Relaxed structures from a DFT study of the etch step (*Ge)SiF3 + HF(g) → *GeH + SiF4(g) (HF breaking the last Si-Ge back bond; once the site has reacted with 2 F2; Ge in place of three of the site's Si neighbours) on Si(100)-(2×1), with one F on each dimer atom

They can include metastable forms and reference structures, such as a clean host or a free molecule. Learned potentials proposed many of the starting structures, and made any amorphous part.

A slab (F13Ge3H17Si53), relaxed in r2SCAN+rVV10 with the first 32 atoms held:
86
Lattice="10.8715 0 0 0 10.8715 0 0 0 27.5" pbc="T T F"
H 0.81 0.81 6
H 6.24 0.8 6
H 1.91 1.91 6
H 7.35 1.91 6
H 3.52 3.52 6
H 8.96 3.52 6
H 4.63 4.63 6
H 10.07 4.63 6
H 0.8 6.24 6
H 6.24 6.24 6
H 1.91 7.35 6
H 7.35 7.35 6
H 3.52 8.96 6
H 8.96 8.96 6
H 4.63 10.07 6
H 10.07 10.07 6
Si 0 0 6.93
Si 5.44 0 6.93
Si 2.72 2.72 6.93
Si 8.15 2.72 6.93
Si 0 5.44 6.93
Si 5.44 5.44 6.93
Si 2.72 8.15 6.93
Si 8.15 8.15 6.93
Si 4.08 1.36 8.29
Si 9.51 1.36 8.29
Si 1.36 4.08 8.29
Si 6.79 4.08 8.29
Si 4.08 6.79 8.29
Si 9.51 6.79 8.29
Si 1.36 9.51 8.29
Si 6.79 9.51 8.29
Si 10.868 2.728 9.637
Si 8.136 5.428 9.63
Si 0.021 8.138 9.64
Si 5.42 8.153 9.65
Si 8.129 0.024 9.653
Si 5.459 2.7 9.653
Si 2.705 5.453 9.655
Si 2.742 10.857 9.654
Si 9.523 9.521 10.929
Si 1.389 1.389 10.967
Si 9.459 4.048 10.99
Si 4.107 4.095 10.953
Si 6.775 6.777 10.976
Si 6.781 1.36 11.091
Si 1.369 6.806 11.065
Si 4.073 9.483 11.058
Si 0.026 0.005 12.258
Si 2.786 2.755 12.317
Si 5.427 5.414 12.35
Si 10.749 5.471 12.32
Si 8.155 8.163 12.251
Si 8.17 2.72 12.466
Si 2.728 8.15 12.485
Si 5.422 10.83 12.451
Ge 1.148 3.956 13.61
Si 3.99 1.328 13.749
Si 9.563 1.267 13.719
Si 9.462 6.859 13.703
Si 6.906 9.492 13.719
Si 1.315 9.568 13.727
Si 6.831 4.18 13.773
Ge 4.171 6.797 13.847
F 1.715 5.379 14.726
Si 10.405 8.631 14.907
Si 8.707 10.335 14.945
Si 2.173 0.488 14.978
Si 0.432 2.151 14.994
Ge 5.605 2.541 15.029
Si 7.71 5.991 14.99
Si 6.05 7.737 14.972
F 6.885 1.311 15.144
F 3.343 3.853 15.46
Si 3.433 5.457 15.683
F 2.954 8.479 15.991
F 4.907 5.454 16.36
F 10.804 8.227 16.406
F 2.55 0.156 16.509
F 0.055 2.602 16.477
F 8.156 5.59 16.469
F 5.718 8.196 16.47
F 8.461 10.595 16.502
F 5.352 2.698 16.722
H 2.94 8.93 16.803
F 2.567 5.908 16.916

A slab (F13Ge3H17Si53), relaxed in r2SCAN+rVV10 with the first 32 atoms held:
86
Lattice="10.8715 0 0 0 10.8715 0 0 0 27.5" pbc="T T F"
H 0.81 0.81 6
H 6.24 0.8 6
H 1.91 1.91 6
H 7.35 1.91 6
H 3.52 3.52 6
H 8.96 3.52 6
H 4.63 4.63 6
H 10.07 4.63 6
H 0.8 6.24 6
H 6.24 6.24 6
H 1.91 7.35 6
H 7.35 7.35 6
H 3.52 8.96 6
H 8.96 8.96 6
H 4.63 10.07 6
H 10.07 10.07 6
Si 0 0 6.93
Si 5.44 0 6.93
Si 2.72 2.72 6.93
Si 8.15 2.72 6.93
Si 0 5.44 6.93
Si 5.44 5.44 6.93
Si 2.72 8.15 6.93
Si 8.15 8.15 6.93
Si 4.08 1.36 8.29
Si 9.51 1.36 8.29
Si 1.36 4.08 8.29
Si 6.79 4.08 8.29
Si 4.08 6.79 8.29
Si 9.51 6.79 8.29
Si 1.36 9.51 8.29
Si 6.79 9.51 8.29
Si 8.133 0.014 9.648
Si 0 2.734 9.638
Si 5.473 2.679 9.633
Si 5.417 8.161 9.646
Si 10.866 8.154 9.637
Si 8.166 5.419 9.662
Si 2.691 5.462 9.652
Si 2.738 10.853 9.66
Si 4.096 4.057 10.889
Si 1.371 1.38 10.959
Si 1.329 6.83 11.048
Si 6.77 6.789 10.966
Si 9.496 9.519 10.961
Si 6.799 1.344 11.08
Si 9.554 4.082 11.053
Si 4.072 9.477 11.072
Si 10.869 0.024 12.272
Si 2.754 2.768 12.273
Si 5.376 5.408 12.271
Si 8.121 8.157 12.294
Si 8.219 2.705 12.419
Si 0.002 5.481 12.462
Si 2.689 8.135 12.473
Si 5.436 10.82 12.459
Si 6.852 4.184 13.624
Si 3.968 1.336 13.685
Si 1.3 9.591 13.734
Si 9.615 1.349 13.758
Ge 1.616 4.254 13.778
Ge 3.845 6.465 13.807
Si 9.446 6.867 13.754
Si 6.783 9.397 13.794
Ge 5.516 2.691 14.882
Si 10.367 8.681 14.923
Si 2.19 0.524 14.982
Si 0.581 2.342 14.993
Si 7.643 5.934 14.958
Si 5.792 7.511 14.979
Si 8.646 10.376 14.974
F 6.612 1.565 15.649
F 4.879 3.531 16.312
F 0.046 5.448 16.361
F 8.004 5.474 16.449
F 10.789 8.312 16.43
F 2.633 0.123 16.464
F 10.864 2.595 16.451
F 5.485 7.934 16.488
F 8.394 10.65 16.524
H 3.367 3.642 16.735
F 2.423 3.635 16.801
Si 0.298 5.684 17.898
F 1.664 6.419 18.061
F 10.015 6.558 18.472
F 0.315 4.329 18.658

A slab (F9Ge3H17Si52), relaxed in r2SCAN+rVV10 with the first 32 atoms held:
81
Lattice="10.8715 0 0 0 10.8715 0 0 0 27.5" pbc="T T F"
H 0.81 0.81 6
H 6.24 0.8 6
H 1.91 1.91 6
H 7.35 1.91 6
H 3.52 3.52 6
H 8.96 3.52 6
H 4.63 4.63 6
H 10.07 4.63 6
H 0.8 6.24 6
H 6.24 6.24 6
H 1.91 7.35 6
H 7.35 7.35 6
H 3.52 8.96 6
H 8.96 8.96 6
H 4.63 10.07 6
H 10.07 10.07 6
Si 0 0 6.93
Si 5.44 0 6.93
Si 2.72 2.72 6.93
Si 8.15 2.72 6.93
Si 0 5.44 6.93
Si 5.44 5.44 6.93
Si 2.72 8.15 6.93
Si 8.15 8.15 6.93
Si 4.08 1.36 8.29
Si 9.51 1.36 8.29
Si 1.36 4.08 8.29
Si 6.79 4.08 8.29
Si 4.08 6.79 8.29
Si 9.51 6.79 8.29
Si 1.36 9.51 8.29
Si 6.79 9.51 8.29
Si 5.455 2.696 9.649
Si 10.867 2.731 9.641
Si 8.163 5.419 9.641
Si 0.017 8.131 9.646
Si 5.418 8.164 9.642
Si 8.13 0.019 9.651
Si 2.702 5.45 9.652
Si 2.73 10.87 9.651
Si 4.091 4.08 10.943
Si 6.793 6.793 10.944
Si 9.514 9.513 10.936
Si 1.372 1.388 10.974
Si 9.511 4.065 11.034
Si 4.073 9.51 11.043
Si 6.784 1.356 11.084
Si 1.363 6.793 11.071
Si -0.001 0.002 12.268
Si 2.755 2.756 12.317
Si 5.44 5.427 12.273
Si 8.14 8.167 12.269
Si 8.18 2.712 12.445
Si 10.819 5.455 12.426
Si 2.723 8.17 12.437
Si 5.418 10.842 12.46
Si 9.5 1.228 13.734
Si 3.953 1.328 13.731
Si 6.827 4.185 13.693
Ge 4.167 6.794 13.748
Si 9.445 6.856 13.72
Si 1.294 9.542 13.712
Ge 1.194 3.9 13.754
Si 6.842 9.456 13.753
H 3.368 5.87 14.655
Si 10.373 8.634 14.918
Si 2.169 0.429 14.984
Si 0.382 2.051 15.009
Ge 5.455 2.709 14.958
Si 7.682 5.959 14.974
Si 5.979 7.676 14.986
Si 8.64 10.314 14.964
F 1.902 4.763 15.128
F 6.591 1.584 15.68
F 4.725 3.499 16.313
F 10.776 8.244 16.416
F 2.608 0.016 16.463
F 0.005 2.49 16.494
F 8.099 5.527 16.454
F 5.588 8.068 16.485
F 8.383 10.613 16.509

A slab (F13Ge3H17Si53), relaxed in r2SCAN+rVV10 with the first 32 atoms held:
86
Lattice="10.8715 0 0 0 10.8715 0 0 0 27.5" pbc="T T F"
H 0.81 0.81 6
H 6.24 0.8 6
H 1.91 1.91 6
H 7.35 1.91 6
H 3.52 3.52 6
H 8.96 3.52 6
H 4.63 4.63 6
H 10.07 4.63 6
H 0.8 6.24 6
H 6.24 6.24 6
H 1.91 7.35 6
H 7.35 7.35 6
H 3.52 8.96 6
H 8.96 8.96 6
H 4.63 10.07 6
H 10.07 10.07 6
Si 0 0 6.93
Si 5.44 0 6.93
Si 2.72 2.72 6.93
Si 8.15 2.72 6.93
Si 0 5.44 6.93
Si 5.44 5.44 6.93
Si 2.72 8.15 6.93
Si 8.15 8.15 6.93
Si 4.08 1.36 8.29
Si 9.51 1.36 8.29
Si 1.36 4.08 8.29
Si 6.79 4.08 8.29
Si 4.08 6.79 8.29
Si 9.51 6.79 8.29
Si 1.36 9.51 8.29
Si 6.79 9.51 8.29
Si 10.853 2.737 9.633
Si 0.024 8.135 9.65
Si 5.421 8.151 9.646
Si 2.742 10.842 9.618
Si 8.131 0.025 9.652
Si 5.458 2.707 9.653
Si 8.148 5.427 9.667
Si 2.705 5.455 9.655
Si 1.334 1.31 10.891
Si 9.501 9.504 10.933
Si 4.076 4.073 10.956
Si 6.735 6.764 11
Si 4.09 9.517 11.029
Si 6.802 1.384 11.086
Si 9.535 4.093 11.055
Si 1.399 6.824 11.079
Si 2.725 2.635 12.184
Si 8.134 8.152 12.254
Si 10.858 10.868 12.269
Si 5.357 5.41 12.386
Si 0.004 5.488 12.441
Si 5.443 10.847 12.433
Si 8.182 2.76 12.467
Si 2.752 8.215 12.459
Ge 1.311 3.853 13.638
Si 3.936 1.301 13.673
Si 9.56 1.311 13.733
Si 9.464 6.882 13.707
Si 6.905 9.515 13.72
Si 1.292 9.565 13.732
Si 6.828 4.216 13.767
Ge 4.171 6.884 13.875
F 2.731 4.447 14.644
Ge 5.459 2.633 14.912
Si 10.354 8.675 14.921
Si 8.682 10.393 14.942
Si 2.189 0.446 14.996
Si 0.459 2.124 15.021
Si 7.732 6.009 15.011
Si 6.076 7.773 15.008
F 1.176 6.286 15.289
F 6.606 1.451 15.518
Si 2.712 6.461 15.703
F 2.716 7.943 16.288
F 4.77 3.18 16.444
F 8.307 5.591 16.437
F 2.655 0.076 16.473
F 0.071 2.588 16.495
F 5.704 8.252 16.483
F 10.661 8.342 16.453
F 8.412 10.665 16.49
F 5.612 5.516 16.717
H 5.202 4.667 16.817
F 2.975 5.531 16.939

A slab (F13Ge3H17Si53), relaxed in r2SCAN+rVV10 with the first 32 atoms held:
86
Lattice="10.8715 0 0 0 10.8715 0 0 0 27.5" pbc="T T F"
H 0.81 0.81 6
H 6.24 0.8 6
H 1.91 1.91 6
H 7.35 1.91 6
H 3.52 3.52 6
H 8.96 3.52 6
H 4.63 4.63 6
H 10.07 4.63 6
H 0.8 6.24 6
H 6.24 6.24 6
H 1.91 7.35 6
H 7.35 7.35 6
H 3.52 8.96 6
H 8.96 8.96 6
H 4.63 10.07 6
H 10.07 10.07 6
Si 0 0 6.93
Si 5.44 0 6.93
Si 2.72 2.72 6.93
Si 8.15 2.72 6.93
Si 0 5.44 6.93
Si 5.44 5.44 6.93
Si 2.72 8.15 6.93
Si 8.15 8.15 6.93
Si 4.08 1.36 8.29
Si 9.51 1.36 8.29
Si 1.36 4.08 8.29
Si 6.79 4.08 8.29
Si 4.08 6.79 8.29
Si 9.51 6.79 8.29
Si 1.36 9.51 8.29
Si 6.79 9.51 8.29
Si 10.855 2.737 9.635
Si 0.016 8.139 9.65
Si 5.424 8.151 9.647
Si 2.739 10.847 9.617
Si 8.132 0.022 9.654
Si 5.462 2.702 9.65
Si 8.154 5.424 9.669
Si 2.701 5.456 9.65
Si 1.327 1.309 10.897
Si 4.069 4.066 10.938
Si 9.498 9.504 10.946
Si 6.74 6.76 11
Si 4.095 9.53 11.022
Si 6.811 1.386 11.089
Si 9.543 4.091 11.065
Si 1.387 6.823 11.071
Si 2.723 2.638 12.18
Si 10.851 0.001 12.285
Si 8.132 8.145 12.272
Si 5.36 5.387 12.362
Si 2.735 8.229 12.425
Si 5.442 10.86 12.435
Si 8.198 2.753 12.475
Si 0.014 5.484 12.462
Si 3.943 1.325 13.671
Ge 1.333 3.853 13.659
Si 9.474 6.88 13.736
Si 6.902 9.528 13.727
Si 1.293 9.56 13.732
Si 9.571 1.319 13.769
Si 6.816 4.187 13.755
Ge 4.142 6.875 13.799
F 2.76 4.425 14.668
Si 10.358 8.682 14.941
Si 2.213 0.435 14.981
Si 0.496 2.115 15.042
Ge 5.464 2.629 14.953
Si 7.678 6.018 14.955
Si 6.025 7.771 14.956
Si 8.677 10.399 14.964
F 6.525 1.306 15.43
F 1.219 6.165 15.488
Si 2.776 6.465 15.688
F 8.475 3.101 16.089
F 2.714 7.975 16.202
F 2.687 0.06 16.456
F 0.239 2.573 16.547
F 4.908 3.218 16.474
F 8.067 5.648 16.486
F 5.646 8.112 16.472
F 10.674 8.34 16.47
F 8.404 10.651 16.515
H 8.504 3.829 16.67
F 3.348 5.639 16.889

A slab (F13Ge3H17Si53), relaxed in r2SCAN+rVV10 with the first 32 atoms held:
86
Lattice="10.8715 0 0 0 10.8715 0 0 0 27.5" pbc="T T F"
H 0.81 0.81 6
H 6.24 0.8 6
H 1.91 1.91 6
H 7.35 1.91 6
H 3.52 3.52 6
H 8.96 3.52 6
H 4.63 4.63 6
H 10.07 4.63 6
H 0.8 6.24 6
H 6.24 6.24 6
H 1.91 7.35 6
H 7.35 7.35 6
H 3.52 8.96 6
H 8.96 8.96 6
H 4.63 10.07 6
H 10.07 10.07 6
Si 0 0 6.93
Si 5.44 0 6.93
Si 2.72 2.72 6.93
Si 8.15 2.72 6.93
Si 0 5.44 6.93
Si 5.44 5.44 6.93
Si 2.72 8.15 6.93
Si 8.15 8.15 6.93
Si 4.08 1.36 8.29
Si 9.51 1.36 8.29
Si 1.36 4.08 8.29
Si 6.79 4.08 8.29
Si 4.08 6.79 8.29
Si 9.51 6.79 8.29
Si 1.36 9.51 8.29
Si 6.79 9.51 8.29
Si 10.854 2.738 9.635
Si 0.016 8.138 9.65
Si 5.424 8.151 9.647
Si 2.74 10.847 9.616
Si 8.132 0.022 9.654
Si 5.462 2.703 9.651
Si 8.154 5.425 9.67
Si 2.7 5.456 9.65
Si 1.327 1.309 10.896
Si 4.068 4.065 10.939
Si 9.498 9.503 10.946
Si 6.739 6.76 11
Si 4.096 9.53 11.02
Si 6.813 1.387 11.088
Si 9.543 4.092 11.066
Si 1.386 6.822 11.072
Si 2.721 2.637 12.181
Si 10.851 0.001 12.283
Si 8.131 8.146 12.274
Si 5.359 5.387 12.361
Si 2.735 8.23 12.423
Si 5.444 10.86 12.432
Si 8.198 2.755 12.476
Si 0.013 5.484 12.464
Si 3.946 1.324 13.668
Ge 1.335 3.854 13.664
Si 9.475 6.881 13.739
Si 6.903 9.532 13.728
Si 1.295 9.562 13.728
Si 9.574 1.321 13.767
Si 6.816 4.19 13.755
Ge 4.144 6.879 13.797
F 2.767 4.428 14.662
Ge 5.463 2.633 14.949
Si 10.361 8.686 14.939
Si 2.218 0.434 14.979
Si 0.501 2.112 15.043
Si 7.677 6.022 14.957
Si 6.028 7.774 14.954
Si 8.681 10.402 14.963
F 6.531 1.32 15.44
F 1.229 6.172 15.489
Si 2.784 6.479 15.69
F 8.509 3.131 16.051
F 2.721 7.989 16.203
F 2.689 0.059 16.455
F 4.895 3.224 16.466
F 8.055 5.658 16.491
F 5.648 8.108 16.472
F 10.677 8.348 16.469
F 8.408 10.654 16.514
F 0.244 2.551 16.554
H 8.519 3.839 16.658
F 3.355 5.649 16.89

A slab (F13Ge3H17Si53), relaxed in r2SCAN+rVV10 with the first 32 atoms held:
86
Lattice="10.8715 0 0 0 10.8715 0 0 0 27.5" pbc="T T F"
H 0.81 0.81 6
H 6.24 0.8 6
H 1.91 1.91 6
H 7.35 1.91 6
H 3.52 3.52 6
H 8.96 3.52 6
H 4.63 4.63 6
H 10.07 4.63 6
H 0.8 6.24 6
H 6.24 6.24 6
H 1.91 7.35 6
H 7.35 7.35 6
H 3.52 8.96 6
H 8.96 8.96 6
H 4.63 10.07 6
H 10.07 10.07 6
Si 0 0 6.93
Si 5.44 0 6.93
Si 2.72 2.72 6.93
Si 8.15 2.72 6.93
Si 0 5.44 6.93
Si 5.44 5.44 6.93
Si 2.72 8.15 6.93
Si 8.15 8.15 6.93
Si 4.08 1.36 8.29
Si 9.51 1.36 8.29
Si 1.36 4.08 8.29
Si 6.79 4.08 8.29
Si 4.08 6.79 8.29
Si 9.51 6.79 8.29
Si 1.36 9.51 8.29
Si 6.79 9.51 8.29
Si 0.001 2.733 9.639
Si 5.474 2.677 9.631
Si 5.414 8.163 9.647
Si 10.864 8.156 9.639
Si 8.132 0.014 9.65
Si 8.168 5.419 9.659
Si 2.691 5.463 9.652
Si 2.737 10.855 9.659
Si 4.095 4.05 10.885
Si 1.369 1.376 10.962
Si 1.33 6.833 11.049
Si 6.773 6.791 10.958
Si 9.497 9.523 10.965
Si 6.798 1.344 11.083
Si 9.557 4.084 11.052
Si 4.065 9.48 11.073
Si -0.001 0.023 12.285
Si 2.754 2.764 12.273
Si 5.386 5.399 12.255
Si 8.116 8.16 12.292
Si 8.224 2.706 12.416
Si 0.008 5.481 12.462
Si 2.681 8.143 12.481
Si 5.425 10.824 12.462
Si 6.858 4.186 13.619
Si 3.958 1.337 13.698
Si 9.446 6.869 13.748
Si 9.622 1.363 13.763
Ge 1.631 4.26 13.776
Ge 3.869 6.471 13.777
Si 6.775 9.401 13.79
Si 1.291 9.59 13.76
Ge 5.527 2.69 14.872
Si 10.331 8.695 14.927
Si 2.184 0.524 15.008
Si 0.589 2.361 15.011
Si 7.647 5.938 14.954
Si 5.795 7.51 14.975
Si 8.629 10.397 14.963
F 6.627 1.553 15.619
F 4.923 3.527 16.316
F 2.487 7.887 16.317
F 10.846 2.686 16.443
F 8.025 5.487 16.441
F 2.633 0.086 16.476
F 0.986 5.836 16.482
F 5.477 7.921 16.488
F 10.661 8.343 16.465
F 8.385 10.654 16.518
F 2.527 3.068 16.838
H 3.443 3.299 16.776
Si 2.074 6.677 17.229
F 3.344 5.794 17.439
F 1.541 7.179 18.597
